Relaxed crystal structures

TlSnPS4 (Pna21), relaxed in HSEsol:
{"group": "Pna2_1", "cell": {"a": 11.828, "b": 8.8, "c": 6.605}, "sites": [["Tl", "4a", 0.109, 0.1358, 0], ["Sn", "4a", 0.1325, 0.6186, 0.0462], ["P", "4a", 0.1567, 0.3717, 0.4806], ["S", "4a", 0.0435, 0.1964, 0.4956], ["S", "4a", 0.071, 0.5726, 0.457], ["S", "4a", 0.2388, 0.8455, 0.7421], ["S", "4a", 0.2442, 0.8674, 0.2327]]}

Tl7CuSn8P8S32 (P1), relaxed in HSEsol:
{"group": "P1", "cell": {"a": 11.013, "b": 13.678, "c": 11, "alpha": 106.84, "beta": 73.88, "gamma": 72.42}, "sites": [["Cu", "1a", 0.1021, 0.7129, 0.0096], ["Tl", "1a", 0.1284, 0.1033, 0.7383], ["Tl", "1a", 0.7673, 0.6031, 0.864], ["Tl", "1a", 0.482, 0.3897, 0.8771], ["Tl", "1a", 0.6189, 0.89, 0.513], ["Tl", "1a", 0.6338, 0.1087, 0.2339], ["Tl", "1a", 0.2694, 0.606, 0.3568], ["Tl", "1a", 0.987, 0.3862, 0.3747], ["Sn", "1a", 0.8489, 0.8758, 0.7608], ["Sn", "1a", 0.8475, 0.1356, 0.5292], ["Sn", "1a", 0.4715, 0.6391, 0.6507], ["Sn", "1a", 0.2325, 0.3636, 0.6386], ["Sn", "1a", 0.3478, 0.8766, 0.2589], ["Sn", "1a", 0.3536, 0.1291, 0.0234], ["Sn", "1a", 0.9595, 0.622, 0.1517], ["Sn", "1a", 0.7342, 0.3662, 0.144], ["P", "1a", 0.5307, 0.842, 0.8472], ["P", "1a", 0.746, 0.1582, 0.8856], ["P", "1a", 0.6187, 0.6565, 0.2503], ["P", "1a", 0.6479, 0.3482, 0.4779], ["P", "1a", 0.0181, 0.8506, 0.3491], ["P", "1a", 0.247, 0.1572, 0.3847], ["P", "1a", 0.121, 0.6542, 0.7341], ["P", "1a", 0.1507, 0.3403, 0.977], ["S", "1a", 0.3768, 0.9541, 0.8237], ["S", "1a", 0.8834, 0.0434, 0.9211], ["S", "1a", 0.5859, 0.5427, 0.1105], ["S", "1a", 0.6727, 0.4591, 0.6294], ["S", "1a", 0.5982, 0.9292, 0.9779], ["S", "1a", 0.6967, 0.0759, 0.7318], ["S", "1a", 0.2719, 0.5746, 0.7934], ["S", "1a", 0.0155, 0.429, 0.913], ["S", "1a", 0.6835, 0.7543, 0.1668], ["S", "1a", 0.8325, 0.2406, 0.3194], ["S", "1a", 0.6894, 0.7396, 0.6611], ["S", "1a", 0.8259, 0.2615, 0.8318], ["S", "1a", 0.945, 0.7503, 0.9133], ["S", "1a", 0.5725, 0.2507, 0.5571], ["S", "1a", 0.4585, 0.7415, 0.9203], ["S", "1a", 0.0727, 0.2559, 0.5636], ["S", "1a", 0.8573, 0.9632, 0.3363], ["S", "1a", 0.3842, 0.0441, 0.4224], ["S", "1a", 0.0872, 0.5384, 0.5994], ["S", "1a", 0.1739, 0.45, 0.131], ["S", "1a", 0.0917, 0.9328, 0.4776], ["S", "1a", 0.1993, 0.0739, 0.2315], ["S", "1a", 0.771, 0.5718, 0.3036], ["S", "1a", 0.5177, 0.4361, 0.4092], ["S", "1a", 0.174, 0.7558, 0.6532], ["S", "1a", 0.3359, 0.2371, 0.8175], ["S", "1a", 0.1844, 0.7587, 0.1641], ["S", "1a", 0.3252, 0.2627, 0.3346], ["S", "1a", 0.4407, 0.7549, 0.421], ["S", "1a", 0.0789, 0.2396, 0.0521], ["S", "1a", 0.9511, 0.7448, 0.4161], ["S", "1a", 0.5725, 0.2579, 0.0642]]}

Tl8ZnSn7P8S32 (P1), relaxed in HSEsol:
{"group": "P1", "cell": {"a": 10.989, "b": 13.582, "c": 11.084, "alpha": 107.86, "beta": 73.47, "gamma": 73.32}, "sites": [["Tl", "1a", 0.1229, 0.891, 0.013], ["Tl", "1a", 0.1445, 0.0944, 0.7268], ["Tl", "1a", 0.7611, 0.5994, 0.8699], ["Tl", "1a", 0.489, 0.3744, 0.8706], ["Tl", "1a", 0.6368, 0.8843, 0.5231], ["Tl", "1a", 0.6295, 0.1084, 0.2462], ["Tl", "1a", 0.2609, 0.6053, 0.3623], ["Tl", "1a", 0.9754, 0.3872, 0.3808], ["Zn", "1a", 0.79, 0.88, 0.8665], ["Sn", "1a", 0.8423, 0.1372, 0.5328], ["Sn", "1a", 0.4517, 0.6338, 0.6371], ["Sn", "1a", 0.2263, 0.3732, 0.651], ["Sn", "1a", 0.3542, 0.8698, 0.2588], ["Sn", "1a", 0.3379, 0.1453, 0.0466], ["Sn", "1a", 0.9598, 0.6349, 0.1589], ["Sn", "1a", 0.7384, 0.3656, 0.1359], ["P", "1a", 0.5226, 0.8548, 0.8727], ["P", "1a", 0.744, 0.1482, 0.8771], ["P", "1a", 0.6091, 0.6612, 0.2545], ["P", "1a", 0.6397, 0.3487, 0.4771], ["P", "1a", 0.0216, 0.8482, 0.3497], ["P", "1a", 0.2408, 0.1625, 0.3909], ["P", "1a", 0.1109, 0.6634, 0.7504], ["P", "1a", 0.1381, 0.3451, 0.9799], ["S", "1a", 0.3798, 0.9593, 0.8335], ["S", "1a", 0.8837, 0.0116, 0.8764], ["S", "1a", 0.5792, 0.5433, 0.113], ["S", "1a", 0.6636, 0.4605, 0.6292], ["S", "1a", 0.5553, 0.9514, 1.0341], ["S", "1a", 0.6689, 0.0999, 0.7317], ["S", "1a", 0.2661, 0.5843, 0.8012], ["S", "1a", 0.0035, 0.4355, 0.9199], ["S", "1a", 0.6658, 0.7628, 0.1724], ["S", "1a", 0.8224, 0.242, 0.3129], ["S", "1a", 0.7158, 0.7749, 0.7117], ["S", "1a", 0.8387, 0.2499, 0.8381], ["S", "1a", 0.9351, 0.7595, 0.9315], ["S", "1a", 0.5646, 0.2488, 0.5519], ["S", "1a", 0.4544, 0.7424, 0.9173], ["S", "1a", 0.0689, 0.2597, 0.5728], ["S", "1a", 0.8627, 0.9579, 0.3306], ["S", "1a", 0.3788, 0.0461, 0.4221], ["S", "1a", 0.0733, 0.5466, 0.6175], ["S", "1a", 0.1645, 0.4561, 0.133], ["S", "1a", 0.0867, 0.9433, 0.4765], ["S", "1a", 0.1849, 0.0869, 0.2381], ["S", "1a", 0.7559, 0.587, 0.3157], ["S", "1a", 0.5059, 0.4382, 0.4141], ["S", "1a", 0.1738, 0.7603, 0.6655], ["S", "1a", 0.3215, 0.2403, 0.8168], ["S", "1a", 0.1799, 0.7431, 0.1632], ["S", "1a", 0.3241, 0.2667, 0.3413], ["S", "1a", 0.4239, 0.7619, 0.4218], ["S", "1a", 0.0669, 0.2439, 0.0553], ["S", "1a", 0.9503, 0.748, 0.4268], ["S", "1a", 0.5818, 0.2475, 0.0675]]}

Tl8Sn8SbP7S32 (P1), relaxed in HSEsol:
{"group": "P1", "cell": {"a": 11.016, "b": 13.738, "c": 10.99, "alpha": 107.01, "beta": 74.36, "gamma": 72.68}, "sites": [["Tl", "1a", 0.1229, 0.891, 0.013], ["Tl", "1a", 0.1328, 0.1182, 0.7343], ["Tl", "1a", 0.7746, 0.6018, 0.863], ["Tl", "1a", 0.494, 0.3937, 0.8759], ["Tl", "1a", 0.6357, 0.8861, 0.5027], ["Tl", "1a", 0.6346, 0.1147, 0.2381], ["Tl", "1a", 0.269, 0.6126, 0.3675], ["Tl", "1a", 0.9857, 0.3964, 0.3806], ["Sn", "1a", 0.8606, 0.8744, 0.7672], ["Sn", "1a", 0.8555, 0.1343, 0.531], ["Sn", "1a", 0.4732, 0.6273, 0.6485], ["Sn", "1a", 0.2401, 0.3697, 0.6403], ["Sn", "1a", 0.3525, 0.8721, 0.2699], ["Sn", "1a", 0.3453, 0.147, 0.0321], ["Sn", "1a", 0.9715, 0.6377, 0.1483], ["Sn", "1a", 0.7367, 0.3711, 0.1456], ["Sb", "1a", 0.5267, 0.849, 0.854], ["P", "1a", 0.7524, 0.1608, 0.8821], ["P", "1a", 0.6215, 0.6583, 0.2479], ["P", "1a", 0.6582, 0.3443, 0.4748], ["P", "1a", 0.0267, 0.848, 0.3496], ["P", "1a", 0.2512, 0.1595, 0.3809], ["P", "1a", 0.1239, 0.6561, 0.7482], ["P", "1a", 0.1535, 0.3537, 0.9773], ["S", "1a", 0.3492, 0.9778, 0.8328], ["S", "1a", 0.8938, 0.0496, 0.9179], ["S", "1a", 0.582, 0.5446, 0.1144], ["S", "1a", 0.6813, 0.456, 0.6274], ["S", "1a", 0.6111, 0.9502, 0.9929], ["S", "1a", 0.7034, 0.0776, 0.7284], ["S", "1a", 0.2778, 0.5708, 0.7967], ["S", "1a", 0.024, 0.4377, 0.9053], ["S", "1a", 0.6724, 0.7606, 0.165], ["S", "1a", 0.8418, 0.2422, 0.3176], ["S", "1a", 0.7064, 0.7301, 0.6457], ["S", "1a", 0.828, 0.2662, 0.8291], ["S", "1a", 0.9455, 0.7532, 0.919], ["S", "1a", 0.5835, 0.2477, 0.5549], ["S", "1a", 0.4447, 0.7301, 0.9268], ["S", "1a", 0.0774, 0.2593, 0.5567], ["S", "1a", 0.8744, 0.9603, 0.3258], ["S", "1a", 0.3844, 0.0473, 0.4231], ["S", "1a", 0.0878, 0.5439, 0.6091], ["S", "1a", 0.1773, 0.4651, 0.1294], ["S", "1a", 0.096, 0.9327, 0.4819], ["S", "1a", 0.2062, 0.0769, 0.2237], ["S", "1a", 0.7779, 0.576, 0.2947], ["S", "1a", 0.5253, 0.4302, 0.4063], ["S", "1a", 0.1791, 0.7597, 0.671], ["S", "1a", 0.3375, 0.2484, 0.8215], ["S", "1a", 0.1849, 0.7457, 0.1666], ["S", "1a", 0.3324, 0.2631, 0.331], ["S", "1a", 0.4453, 0.7566, 0.4216], ["S", "1a", 0.0778, 0.257, 0.0568], ["S", "1a", 0.9495, 0.7499, 0.4229], ["S", "1a", 0.5808, 0.2579, 0.0603]]}

Tl7AgSn8P8S32 (P1), relaxed in HSEsol:
{"group": "P1", "cell": {"a": 10.895, "b": 13.424, "c": 11.004, "alpha": 106.26, "beta": 73.81, "gamma": 73.89}, "sites": [["Ag", "1a", 0.1691, 0.8405, -0.0232], ["Tl", "1a", 0.1325, 0.103, 0.74], ["Tl", "1a", 0.7691, 0.6056, 0.8793], ["Tl", "1a", 0.4922, 0.3903, 0.8765], ["Tl", "1a", 0.6301, 0.9, 0.4899], ["Tl", "1a", 0.6244, 0.1124, 0.2376], ["Tl", "1a", 0.257, 0.6077, 0.3766], ["Tl", "1a", 0.9898, 0.3951, 0.379], ["Sn", "1a", 0.8451, 0.8697, 0.7726], ["Sn", "1a", 0.851, 0.1372, 0.5325], ["Sn", "1a", 0.479, 0.6297, 0.6399], ["Sn", "1a", 0.2313, 0.3739, 0.6568], ["Sn", "1a", 0.3493, 0.8709, 0.263], ["Sn", "1a", 0.3367, 0.1275, 0.0451], ["Sn", "1a", 0.9766, 0.6307, 0.1422], ["Sn", "1a", 0.7354, 0.3683, 0.1467], ["P", "1a", 0.5115, 0.8363, 0.8595], ["P", "1a", 0.7459, 0.1544, 0.8836], ["P", "1a", 0.622, 0.6561, 0.2515], ["P", "1a", 0.6542, 0.3441, 0.4743], ["P", "1a", 0.0205, 0.8504, 0.3432], ["P", "1a", 0.2386, 0.1606, 0.3891], ["P", "1a", 0.1231, 0.6611, 0.7548], ["P", "1a", 0.156, 0.3418, 0.9752], ["S", "1a", 0.3209, 0.9406, 0.878], ["S", "1a", 0.8777, 0.0413, 0.9275], ["S", "1a", 0.583, 0.5443, 0.1127], ["S", "1a", 0.6834, 0.456, 0.6217], ["S", "1a", 0.5871, 0.9252, 0.982], ["S", "1a", 0.7032, 0.0659, 0.7272], ["S", "1a", 0.2782, 0.5671, 0.7954], ["S", "1a", 0.0227, 0.4281, 0.906], ["S", "1a", 0.6837, 0.7611, 0.1727], ["S", "1a", 0.8367, 0.2409, 0.3181], ["S", "1a", 0.6562, 0.7611, 0.6665], ["S", "1a", 0.83, 0.259, 0.8287], ["S", "1a", 0.9647, 0.7704, 0.9364], ["S", "1a", 0.5774, 0.2453, 0.5565], ["S", "1a", 0.4727, 0.7123, 0.9133], ["S", "1a", 0.0691, 0.2574, 0.565], ["S", "1a", 0.8675, 0.9664, 0.326], ["S", "1a", 0.3771, 0.0469, 0.4262], ["S", "1a", 0.0647, 0.5532, 0.6339], ["S", "1a", 0.1867, 0.4531, 0.1213], ["S", "1a", 0.0989, 0.929, 0.4718], ["S", "1a", 0.1868, 0.0735, 0.2395], ["S", "1a", 0.7743, 0.5682, 0.2999], ["S", "1a", 0.5223, 0.4287, 0.4035], ["S", "1a", 0.1826, 0.7577, 0.6599], ["S", "1a", 0.3355, 0.2388, 0.8151], ["S", "1a", 0.176, 0.7529, 0.1572], ["S", "1a", 0.3211, 0.2621, 0.3231], ["S", "1a", 0.4442, 0.7519, 0.4198], ["S", "1a", 0.0744, 0.2452, 0.0581], ["S", "1a", 0.943, 0.7467, 0.4148], ["S", "1a", 0.5711, 0.2521, 0.0556]]}

NaTl7Sn8P8S32 (P1), relaxed in HSEsol:
{"group": "P1", "cell": {"a": 10.93, "b": 13.552, "c": 10.946, "alpha": 106.79, "beta": 74.21, "gamma": 73.16}, "sites": [["Na", "1a", 0.1571, 0.859, -0.0244], ["Tl", "1a", 0.1329, 0.1082, 0.7336], ["Tl", "1a", 0.7646, 0.6105, 0.8754], ["Tl", "1a", 0.4908, 0.39, 0.8776], ["Tl", "1a", 0.6236, 0.8945, 0.508], ["Tl", "1a", 0.6284, 0.1091, 0.2363], ["Tl", "1a", 0.26, 0.6132, 0.3746], ["Tl", "1a", 0.9894, 0.392, 0.3771], ["Sn", "1a", 0.8519, 0.8671, 0.768], ["Sn", "1a", 0.8504, 0.1333, 0.5321], ["Sn", "1a", 0.4777, 0.6294, 0.6423], ["Sn", "1a", 0.2337, 0.3697, 0.6497], ["Sn", "1a", 0.3507, 0.8676, 0.2645], ["Sn", "1a", 0.3492, 0.1306, 0.0329], ["Sn", "1a", 0.9738, 0.6325, 0.1462], ["Sn", "1a", 0.7347, 0.3696, 0.1491], ["P", "1a", 0.5204, 0.8417, 0.8496], ["P", "1a", 0.748, 0.1546, 0.884], ["P", "1a", 0.6176, 0.6567, 0.2552], ["P", "1a", 0.6532, 0.3436, 0.4754], ["P", "1a", 0.0196, 0.847, 0.3462], ["P", "1a", 0.2442, 0.1559, 0.3819], ["P", "1a", 0.1191, 0.6565, 0.7555], ["P", "1a", 0.1539, 0.3438, 0.9751], ["S", "1a", 0.3572, 0.9529, 0.8358], ["S", "1a", 0.8833, 0.0405, 0.9241], ["S", "1a", 0.5775, 0.5453, 0.1171], ["S", "1a", 0.6809, 0.455, 0.626], ["S", "1a", 0.5933, 0.9275, 0.9787], ["S", "1a", 0.7017, 0.0689, 0.728], ["S", "1a", 0.2753, 0.5675, 0.7989], ["S", "1a", 0.0213, 0.4287, 0.9043], ["S", "1a", 0.6737, 0.7617, 0.1764], ["S", "1a", 0.8363, 0.24, 0.3171], ["S", "1a", 0.6764, 0.7435, 0.663], ["S", "1a", 0.8291, 0.2588, 0.8296], ["S", "1a", 0.9461, 0.7573, 0.931], ["S", "1a", 0.5768, 0.2457, 0.5555], ["S", "1a", 0.4508, 0.7368, 0.9199], ["S", "1a", 0.072, 0.2538, 0.5586], ["S", "1a", 0.8649, 0.9614, 0.3274], ["S", "1a", 0.3816, 0.043, 0.4212], ["S", "1a", 0.0751, 0.5471, 0.6195], ["S", "1a", 0.1815, 0.4556, 0.125], ["S", "1a", 0.0945, 0.9289, 0.4766], ["S", "1a", 0.1979, 0.0696, 0.2264], ["S", "1a", 0.772, 0.5699, 0.3023], ["S", "1a", 0.5206, 0.4294, 0.4054], ["S", "1a", 0.1754, 0.7616, 0.6769], ["S", "1a", 0.3366, 0.24, 0.8158], ["S", "1a", 0.1743, 0.7458, 0.1602], ["S", "1a", 0.3247, 0.2597, 0.3251], ["S", "1a", 0.4403, 0.7549, 0.4273], ["S", "1a", 0.0776, 0.246, 0.0555], ["S", "1a", 0.9425, 0.7461, 0.4202], ["S", "1a", 0.5743, 0.2527, 0.0594]]}

LiTl7Sn8P8S32 (P1), relaxed in HSEsol:
{"group": "P1", "cell": {"a": 10.916, "b": 13.604, "c": 10.959, "alpha": 107.05, "beta": 74.31, "gamma": 72.99}, "sites": [["Li", "1a", 0.1765, 0.7848, -0.0274], ["Tl", "1a", 0.1296, 0.1054, 0.7371], ["Tl", "1a", 0.7598, 0.6155, 0.8749], ["Tl", "1a", 0.4886, 0.3903, 0.8763], ["Tl", "1a", 0.6222, 0.8924, 0.5116], ["Tl", "1a", 0.6322, 0.1083, 0.2343], ["Tl", "1a", 0.2634, 0.606, 0.3702], ["Tl", "1a", 0.9901, 0.3887, 0.3747], ["Sn", "1a", 0.853, 0.8701, 0.7702], ["Sn", "1a", 0.8521, 0.1313, 0.5274], ["Sn", "1a", 0.4788, 0.6311, 0.6369], ["Sn", "1a", 0.2299, 0.3674, 0.6475], ["Sn", "1a", 0.3504, 0.8703, 0.2619], ["Sn", "1a", 0.35, 0.132, 0.0306], ["Sn", "1a", 0.9684, 0.6305, 0.1517], ["Sn", "1a", 0.7349, 0.3679, 0.1455], ["P", "1a", 0.5194, 0.8459, 0.8474], ["P", "1a", 0.748, 0.1552, 0.8829], ["P", "1a", 0.6174, 0.6567, 0.2533], ["P", "1a", 0.6526, 0.3437, 0.4754], ["P", "1a", 0.022, 0.845, 0.3491], ["P", "1a", 0.2462, 0.1566, 0.3828], ["P", "1a", 0.1199, 0.6574, 0.7525], ["P", "1a", 0.1513, 0.344, 0.9765], ["S", "1a", 0.3697, 0.9599, 0.823], ["S", "1a", 0.8852, 0.0435, 0.9236], ["S", "1a", 0.5813, 0.5438, 0.1127], ["S", "1a", 0.6799, 0.4562, 0.6253], ["S", "1a", 0.5911, 0.927, 0.9817], ["S", "1a", 0.7027, 0.0681, 0.7268], ["S", "1a", 0.2786, 0.5731, 0.7975], ["S", "1a", 0.0173, 0.432, 0.9095], ["S", "1a", 0.6756, 0.7605, 0.1752], ["S", "1a", 0.8362, 0.2382, 0.3169], ["S", "1a", 0.6796, 0.7415, 0.6643], ["S", "1a", 0.8272, 0.2598, 0.8285], ["S", "1a", 0.9535, 0.7605, 0.9339], ["S", "1a", 0.5767, 0.2463, 0.5558], ["S", "1a", 0.4381, 0.7459, 0.9173], ["S", "1a", 0.0733, 0.2549, 0.5617], ["S", "1a", 0.8694, 0.956, 0.3243], ["S", "1a", 0.3838, 0.0429, 0.4207], ["S", "1a", 0.0709, 0.5475, 0.6233], ["S", "1a", 0.1787, 0.454, 0.1286], ["S", "1a", 0.0964, 0.9308, 0.4766], ["S", "1a", 0.1965, 0.0734, 0.2291], ["S", "1a", 0.7701, 0.5717, 0.3046], ["S", "1a", 0.5202, 0.4287, 0.4047], ["S", "1a", 0.1752, 0.759, 0.6687], ["S", "1a", 0.3346, 0.2404, 0.8167], ["S", "1a", 0.1828, 0.7375, 0.1668], ["S", "1a", 0.3261, 0.2621, 0.332], ["S", "1a", 0.4378, 0.7549, 0.4232], ["S", "1a", 0.0765, 0.2447, 0.0536], ["S", "1a", 0.945, 0.747, 0.427], ["S", "1a", 0.5739, 0.2539, 0.0593]]}

Tl8MgSn7P8S32 (P1), relaxed in HSEsol:
{"group": "P1", "cell": {"a": 10.904, "b": 13.478, "c": 11.019, "alpha": 107.04, "beta": 74.16, "gamma": 73.19}, "sites": [["Tl", "1a", 0.1229, 0.891, 0.013], ["Tl", "1a", 0.1137, 0.1135, 0.7583], ["Tl", "1a", 0.7586, 0.6109, 0.8803], ["Tl", "1a", 0.4656, 0.4087, 0.8993], ["Tl", "1a", 0.6187, 0.897, 0.5283], ["Tl", "1a", 0.6176, 0.1266, 0.2602], ["Tl", "1a", 0.2496, 0.6171, 0.3829], ["Tl", "1a", 0.9835, 0.4018, 0.3833], ["Mg", "1a", 0.821, 0.8985, 0.8222], ["Sn", "1a", 0.8475, 0.1403, 0.5405], ["Sn", "1a", 0.4524, 0.646, 0.658], ["Sn", "1a", 0.2198, 0.3809, 0.6644], ["Sn", "1a", 0.348, 0.8794, 0.2711], ["Sn", "1a", 0.3416, 0.1456, 0.053], ["Sn", "1a", 0.9573, 0.6439, 0.1628], ["Sn", "1a", 0.7213, 0.3769, 0.1597], ["P", "1a", 0.5239, 0.8623, 0.8714], ["P", "1a", 0.7367, 0.1643, 0.9013], ["P", "1a", 0.6044, 0.6666, 0.2663], ["P", "1a", 0.6357, 0.3582, 0.5001], ["P", "1a", 0.0188, 0.8528, 0.3551], ["P", "1a", 0.2331, 0.1688, 0.4001], ["P", "1a", 0.085, 0.6792, 0.7645], ["P", "1a", 0.1381, 0.3531, 0.9893], ["S", "1a", 0.3765, 0.9666, 0.8331], ["S", "1a", 0.8672, 0.0624, 0.9569], ["S", "1a", 0.5669, 0.5516, 0.129], ["S", "1a", 0.652, 0.4792, 0.6513], ["S", "1a", 0.5643, 0.9586, 1.0245], ["S", "1a", 0.7137, 0.0596, 0.7403], ["S", "1a", 0.2495, 0.6075, 0.8132], ["S", "1a", 0.0098, 0.443, 0.9186], ["S", "1a", 0.6629, 0.7695, 0.1852], ["S", "1a", 0.8221, 0.2542, 0.345], ["S", "1a", 0.7081, 0.7737, 0.706], ["S", "1a", 0.8119, 0.2725, 0.8473], ["S", "1a", 0.9129, 0.7701, 0.9417], ["S", "1a", 0.5675, 0.257, 0.581], ["S", "1a", 0.451, 0.7516, 0.9248], ["S", "1a", 0.0639, 0.2674, 0.581], ["S", "1a", 0.864, 0.9671, 0.3342], ["S", "1a", 0.3741, 0.0539, 0.4337], ["S", "1a", 0.059, 0.5525, 0.6317], ["S", "1a", 0.164, 0.465, 0.1419], ["S", "1a", 0.0927, 0.9387, 0.4822], ["S", "1a", 0.1768, 0.0889, 0.2502], ["S", "1a", 0.758, 0.5815, 0.3163], ["S", "1a", 0.5021, 0.4405, 0.4291], ["S", "1a", 0.1108, 0.7895, 0.6809], ["S", "1a", 0.3224, 0.2485, 0.8324], ["S", "1a", 0.1753, 0.7474, 0.1707], ["S", "1a", 0.3125, 0.2748, 0.3456], ["S", "1a", 0.4239, 0.7673, 0.4343], ["S", "1a", 0.0552, 0.2577, 0.0676], ["S", "1a", 0.9405, 0.7532, 0.4301], ["S", "1a", 0.5536, 0.2648, 0.0682]]}
